Relaxed point defects in LuIn3O6 (R-3)

Each is one defect in a periodic cell, named by the atoms that it adds and removes. Nearby atoms may have rearranged, and its site needn't be the most stable one. Unless it was free, the lattice is the bulk crystal's, which may come from another functional.

Lu in place of one O atom (In18Lu7O35, charge +2, atomic moments summing to 0.8 μB), loosely relaxed in r2SCAN:
60
Lattice="-8.3142 -4.8002 0 -8.3142 4.8002 0 -2.7714 -1.6001 -9.7471" pbc="T T T"
Lu -5.534 -0.003 -9.46
Lu -8.328 -4.689 -9.436
Lu -10.926 0.115 -9.075
O -14.809 -2.931 -8.945
O -17.646 -1.7 -8.808
O -8.854 0.298 -8.582
O -11.918 -4.556 -8.487
O -6.378 -1.764 -8.508
O -14.702 0.182 -8.453
O -9.424 -3.127 -8.44
O -11.76 -1.721 -8.374
O -12.242 1.653 -8.421
In -13.705 -1.536 -7.748
In -8.29 -1.526 -7.595
In -2.806 -1.538 -7.63
In -8.055 2.058 -7.522
In -11.04 -3.2 -6.881
In -5.595 -3.16 -6.94
O -10.267 -5.018 -6.059
O -13.12 -2.98 -6.102
O -7.509 -3.019 -6.052
O -4.406 -1.621 -6.065
O -13.181 -0.191 -6.073
O -10.306 1.673 -6.085
O -9.953 -1.548 -6.014
O -7.478 -0.209 -5.994
In -16.53 -0.097 -5.294
In -5.505 -0.029 -5.26
In -11.249 -0.05 -5.236
Lu -8.466 1.425 -4.979
In -8.302 -1.741 -4.459
In -13.874 -1.59 -4.487
In -2.828 -1.589 -4.504
O -9.163 -3.518 -3.729
O -11.928 -1.428 -3.666
O -6.353 -1.397 -3.651
O -3.945 0.037 -3.717
O -11.865 1.397 -3.66
O -6.596 1.482 -3.695
O -9.156 3.102 -3.653
O -9.314 0.019 -3.58
O -14.982 -0.024 -3.546
In -11.069 -3.221 -2.845
In -5.514 -3.17 -2.815
In -8.346 1.599 -2.274
In -8.304 -4.694 -2.074
In -11.087 -0.025 -2.083
In -5.52 -0.031 -2.122
O -4.389 1.583 -1.367
O -7.188 -3.069 -1.28
O -10.203 -1.804 -1.34
O -4.675 -1.746 -1.258
O -1.935 0.169 -1.263
O -13.018 0.281 -1.303
O -7.634 3.148 -1.073
O -7.305 0.281 -1.008
O -9.966 1.407 -0.948
Lu -13.841 -1.563 -0.663
Lu -8.316 -1.516 -0.31
Lu -11.042 3.182 -0.322

Lu in place of one O atom (In18Lu7O35, charge +4, atomic moments summing to 0.6 μB), loosely relaxed in r2SCAN:
60
Lattice="-8.3142 -4.8002 0 -8.3142 4.8002 0 -2.7714 -1.6001 -9.7471" pbc="T T T"
Lu -11.084 0.022 -9.45
Lu -8.339 1.628 -9.546
Lu -8.382 -4.738 -9.439
Lu -5.5 -0.03 -9.406
O -11.809 -4.666 -8.668
O -11.825 -1.837 -8.711
O -12.22 1.697 -8.657
O -9.457 -3.106 -8.641
O -6.466 -1.797 -8.614
O -14.683 0.142 -8.648
O -14.943 -3.247 -8.35
O -9.253 0.218 -8.297
O -17.359 -1.654 -8.25
In -13.727 -1.596 -8.113
In -8.352 -1.595 -7.642
In -2.795 -1.599 -7.629
In -11.065 -3.23 -7.107
In -5.573 -3.164 -7.101
In -8.317 1.651 -6.65
O -12.949 -0.179 -6.464
O -13.08 -3.112 -6.371
O -10.372 -4.952 -6.062
O -7.49 -3.093 -6.124
O -10.006 -1.667 -6.087
O -4.451 -1.638 -6.132
O -7.505 -0.192 -6.063
O -10.307 1.819 -6.039
In -11.078 0.002 -5.338
In -5.529 -0.033 -5.299
In -8.459 -4.753 -5.237
Lu -13.831 -1.568 -5.165
In -8.334 -1.616 -4.579
In -2.85 -1.611 -4.523
O -12.148 -1.504 -3.771
O -14.918 -0.133 -3.776
O -6.419 1.629 -3.809
O -9.121 -3.37 -3.668
O -6.406 -1.376 -3.707
O -9.527 -0.055 -3.728
O -3.972 0.036 -3.695
O -11.984 1.351 -3.738
O -9.159 3.374 -3.685
In -11.081 -3.198 -2.881
In -5.61 -3.166 -2.909
In -8.399 1.533 -2.893
In -13.932 -1.628 -2.493
In -11.107 0.044 -2.177
In -8.417 -4.793 -2.117
In -5.541 -0.064 -2.137
O -7.466 0.26 -1.36
O -7.167 -3.287 -1.34
O -4.758 -1.848 -1.342
O -10.384 -1.75 -1.307
O -13.1 -0.01 -1.295
O -2.04 0.229 -1.325
O -9.947 1.588 -1.307
O -4.59 1.71 -1.279
O -7.373 3.106 -1.258
Lu -8.318 -1.599 -0.565
Lu -2.799 -1.594 -0.466

In in place of one O atom (In19Lu6O35, charge +1), loosely relaxed in r2SCAN:
60
Lattice="-8.3142 -4.8002 0 -8.3142 4.8002 0 -2.7714 -1.6001 -9.7471" pbc="T T T"
Lu -5.567 -0.006 -9.398
Lu -16.64 -0.052 -9.349
Lu -11.097 0.006 -9.241
O -14.992 -3.104 -8.658
O -17.575 -1.876 -8.659
O -9.013 -0.001 -8.707
O -6.369 -1.833 -8.572
O -11.942 -4.602 -8.47
O -11.89 -1.813 -8.45
O -12.247 1.654 -8.526
O -9.464 -3.261 -8.448
O -14.678 0.136 -8.435
In -8.27 -1.729 -7.655
In -13.823 -1.623 -7.676
In -2.797 -1.555 -7.646
In -8.446 1.352 -7.28
In -13.797 1.619 -6.959
In -11.109 -3.186 -6.9
O -7.388 -0.34 -6.161
O -10.471 1.756 -6.186
O -13.115 -2.947 -6.052
O -7.385 -2.932 -6.073
O -9.93 -1.582 -6.092
O -4.426 -1.552 -6.092
O -13.006 -0.176 -6.111
O -10.267 -4.933 -6.026
In -8.269 -4.539 -5.22
In -11.045 0.028 -5.217
In -5.539 0.012 -5.238
In -7.845 2.469 -5.17
In -2.827 -1.601 -4.556
In -8.277 -1.508 -4.534
In -13.689 -1.386 -4.431
O -9.093 -3.316 -3.652
O -11.792 -1.416 -3.665
O -3.922 0.033 -3.683
O -9.412 0.055 -3.652
O -6.49 1.546 -3.685
O -6.354 -1.339 -3.616
O -11.904 1.436 -3.628
O -9.199 3.221 -3.579
O -14.941 0.093 -3.515
In -11.043 -3.228 -2.801
In -5.525 -3.113 -2.735
In -8.388 1.501 -2.496
In -8.294 -4.778 -2.079
In -11.092 -0.029 -2.091
In -5.53 0.002 -2.091
O -1.929 0.174 -1.264
O -4.394 1.593 -1.327
O -7.185 -3.213 -1.177
O -10.266 -1.794 -1.242
O -4.765 -1.753 -1.178
O -13.002 0.218 -1.247
O -7.604 3.018 -1.182
O -7.43 0.18 -1.145
O -9.976 1.448 -1.056
Lu -13.872 -1.586 -0.539
Lu -11.083 3.187 -0.369
Lu -8.315 -1.615 -0.323

In in place of one O atom (In19Lu6O35, charge +3), loosely relaxed in r2SCAN:
60
Lattice="-8.3142 -4.8002 0 -8.3142 4.8002 0 -2.7714 -1.6001 -9.7471" pbc="T T T"
Lu -16.621 -0.005 -9.426
Lu -5.549 0.002 -9.417
Lu -11.033 0.027 -9.131
O -14.931 -3.006 -8.751
O -17.562 -1.819 -8.682
O -8.938 0.08 -8.686
O -11.927 -4.601 -8.465
O -6.368 -1.782 -8.495
O -9.441 -3.255 -8.447
O -11.826 -1.805 -8.412
O -14.706 0.166 -8.415
O -12.232 1.628 -8.409
In -13.755 -1.565 -7.719
In -8.304 -1.673 -7.641
In -2.785 -1.554 -7.626
In -8.26 1.59 -7.459
In -11.087 -3.209 -6.889
In -5.543 -3.176 -6.921
O -13.148 -2.969 -6.082
O -9.94 -1.563 -6.077
O -4.397 -1.6 -6.054
O -13.106 -0.203 -6.062
O -7.507 -0.051 -6.084
O -10.194 1.731 -6.135
O -10.264 -4.992 -6.024
O -7.463 -2.96 -6.033
In -11.111 0.025 -5.258
In -8.307 -4.711 -5.237
In -5.533 -0.013 -5.247
In -8.244 1.907 -4.967
In -13.712 -1.566 -4.451
In -8.327 -1.57 -4.505
In -2.859 -1.557 -4.481
O -9.282 0.229 -3.754
O -9.115 -3.383 -3.689
O -11.779 -1.399 -3.694
O -6.372 -1.366 -3.672
O -15.009 -0.057 -3.69
O -3.948 0.079 -3.704
O -11.9 1.416 -3.688
O -6.508 1.552 -3.644
O -9.213 3.242 -3.549
In -11.041 -3.208 -2.802
In -5.56 -3.174 -2.841
In -8.358 1.548 -2.308
In -8.321 -4.753 -2.093
In -11.099 0.005 -2.108
In -5.508 -0.037 -2.098
O -13.05 0.215 -1.356
O -7.171 -3.182 -1.282
O -10.233 -1.755 -1.295
O -4.694 -1.788 -1.255
O -4.38 1.585 -1.343
O -1.936 0.189 -1.239
O -7.361 0.2 -1.067
O -7.642 3.095 -1.091
O -9.985 1.422 -0.972
Lu -13.869 -1.595 -0.643
Lu -8.3 -1.607 -0.321
Lu -11.065 3.201 -0.316

In in place of one O atom (In19Lu6O35, charge +5), loosely relaxed in r2SCAN:
60
Lattice="-8.3142 -4.8002 0 -8.3142 4.8002 0 -2.7714 -1.6001 -9.7471" pbc="T T T"
Lu -8.328 1.629 -9.643
Lu -11.088 0.017 -9.477
Lu -8.389 -4.774 -9.43
Lu -5.504 -0.022 -9.361
O -11.81 -4.663 -8.651
O -11.818 -1.84 -8.722
O -9.468 -3.138 -8.648
O -6.447 -1.811 -8.582
O -14.696 0.126 -8.613
O -12.205 1.68 -8.628
O -9.212 0.148 -8.383
O -14.999 -3.234 -8.308
O -17.338 -1.714 -8.207
In -13.723 -1.608 -8.122
In -8.343 -1.667 -7.648
In -2.793 -1.59 -7.613
In -11.062 -3.214 -7.103
In -5.561 -3.167 -7.055
In -8.433 1.441 -6.782
O -12.933 -0.195 -6.456
O -13.102 -3.086 -6.388
O -7.49 -3.094 -6.104
O -9.987 -1.654 -6.085
O -4.439 -1.617 -6.117
O -7.484 -0.222 -6.07
O -10.354 -4.936 -6.049
O -10.295 1.811 -6.012
In -11.09 -0.005 -5.286
In -5.522 -0.005 -5.275
In -13.761 -1.56 -5.18
In -8.506 -4.638 -5.139
In -8.326 -1.573 -4.552
In -2.856 -1.594 -4.506
O -6.47 1.721 -3.967
O -14.884 -0.142 -3.92
O -12.112 -1.478 -3.753
O -6.393 -1.362 -3.696
O -9.525 -0.028 -3.717
O -3.981 0.057 -3.673
O -11.979 1.375 -3.725
O -9.152 3.428 -3.7
O -9.116 -3.305 -3.579
In -5.613 -3.177 -2.924
In -8.4 1.569 -2.918
In -11.105 -3.174 -2.837
In -13.954 -1.624 -2.566
In -11.113 0.054 -2.163
In -8.456 -4.796 -2.055
In -5.526 -0.093 -2.099
O -7.473 0.262 -1.405
O -7.163 -3.311 -1.348
O -4.763 -1.875 -1.315
O -13.123 -0.015 -1.329
O -2.071 0.236 -1.288
O -9.944 1.61 -1.319
O -4.616 1.716 -1.312
O -7.378 3.105 -1.3
O -10.411 -1.73 -1.248
Lu -8.32 -1.605 -0.578
Lu -2.808 -1.603 -0.428

In in place of one O atom (In19Lu6O35, charge +2, atomic moments summing to 0.8 μB), loosely relaxed in r2SCAN:
60
Lattice="-8.3142 -4.8002 0 -8.3142 4.8002 0 -2.7714 -1.6001 -9.7471" pbc="T T T"
Lu -8.32 -4.761 -9.409
Lu -5.527 -0.013 -9.447
Lu -10.978 0.071 -9.11
O -14.846 -2.973 -8.868
O -17.587 -1.785 -8.731
O -8.893 0.185 -8.63
O -11.908 -4.593 -8.491
O -9.432 -3.185 -8.454
O -6.369 -1.776 -8.51
O -11.792 -1.769 -8.41
O -14.695 0.169 -8.437
O -12.238 1.642 -8.424
In -13.722 -1.547 -7.73
In -8.293 -1.605 -7.607
In -2.784 -1.557 -7.612
In -8.108 1.774 -7.485
In -11.071 -3.209 -6.891
In -5.562 -3.167 -6.923
O -13.141 -2.975 -6.106
O -9.958 -1.569 -6.054
O -4.419 -1.593 -6.063
O -13.128 -0.196 -6.073
O -10.339 1.727 -6.073
O -10.272 -4.995 -6.043
O -7.48 -2.984 -6.047
O -7.488 -0.192 -6.022
In -16.582 0.017 -5.243
In -11.163 -0.012 -5.23
In -5.535 -0.014 -5.24
In -8.357 1.702 -5.011
In -13.803 -1.563 -4.479
In -8.312 -1.628 -4.49
In -2.854 -1.588 -4.497
O -9.132 -3.427 -3.703
O -11.863 -1.41 -3.671
O -9.309 0.145 -3.707
O -3.949 0.055 -3.708
O -6.552 1.519 -3.686
O -6.364 -1.38 -3.634
O -14.994 -0.028 -3.598
O -11.898 1.408 -3.644
O -9.188 3.19 -3.608
In -11.055 -3.213 -2.836
In -5.545 -3.172 -2.809
In -8.359 1.564 -2.332
In -8.316 -4.736 -2.09
In -11.097 -0.005 -2.093
In -5.508 -0.038 -2.105
O -4.38 1.582 -1.353
O -7.182 -3.15 -1.256
O -10.21 -1.775 -1.327
O -13.031 0.247 -1.306
O -1.939 0.173 -1.259
O -4.694 -1.767 -1.231
O -7.34 0.245 -1.05
O -7.638 3.103 -1.096
O -9.966 1.418 -0.969
Lu -13.861 -1.584 -0.657
Lu -8.299 -1.565 -0.322
Lu -11.054 3.185 -0.318

In in place of one O atom (In19Lu6O35, charge +4, atomic moments summing to 0.7 μB), loosely relaxed in r2SCAN:
60
Lattice="-8.3142 -4.8002 0 -8.3142 4.8002 0 -2.7714 -1.6001 -9.7471" pbc="T T T"
Lu -8.335 1.629 -9.591
Lu -11.082 0.019 -9.457
Lu -8.383 -4.746 -9.426
Lu -5.502 -0.025 -9.4
O -11.828 -1.83 -8.704
O -11.818 -4.659 -8.646
O -9.461 -3.117 -8.626
O -6.457 -1.797 -8.602
O -14.687 0.139 -8.633
O -12.217 1.682 -8.639
O -14.958 -3.238 -8.354
O -9.235 0.204 -8.331
O -17.361 -1.675 -8.244
In -13.727 -1.596 -8.074
In -8.349 -1.605 -7.642
In -2.799 -1.601 -7.619
In -11.071 -3.214 -7.083
In -5.575 -3.169 -7.078
In -8.35 1.593 -6.699
O -13.096 -3.091 -6.353
O -12.981 -0.196 -6.42
O -10.361 -4.951 -6.06
O -7.492 -3.081 -6.115
O -9.995 -1.656 -6.087
O -4.448 -1.635 -6.122
O -7.493 -0.194 -6.066
O -10.314 1.791 -6.032
In -11.128 -0.03 -5.302
In -5.519 -0.019 -5.287
In -8.458 -4.726 -5.224
In -13.986 -1.575 -5.224
In -8.332 -1.599 -4.572
In -2.841 -1.614 -4.521
O -12.145 -1.493 -3.8
O -14.916 -0.12 -3.801
O -6.421 1.636 -3.839
O -9.115 -3.357 -3.657
O -6.403 -1.366 -3.701
O -9.528 -0.046 -3.722
O -3.964 0.031 -3.685
O -11.979 1.369 -3.717
O -9.144 3.381 -3.702
In -11.084 -3.185 -2.892
In -5.605 -3.157 -2.904
In -8.396 1.541 -2.894
In -13.897 -1.616 -2.556
In -11.102 0.047 -2.171
In -8.42 -4.795 -2.112
In -5.532 -0.063 -2.127
O -7.464 0.256 -1.365
O -7.167 -3.293 -1.335
O -4.763 -1.845 -1.321
O -10.382 -1.749 -1.301
O -13.1 -0.004 -1.307
O -2.042 0.228 -1.32
O -9.943 1.598 -1.306
O -4.586 1.72 -1.297
O -7.357 3.098 -1.295
Lu -8.317 -1.599 -0.552
Lu -2.801 -1.594 -0.448
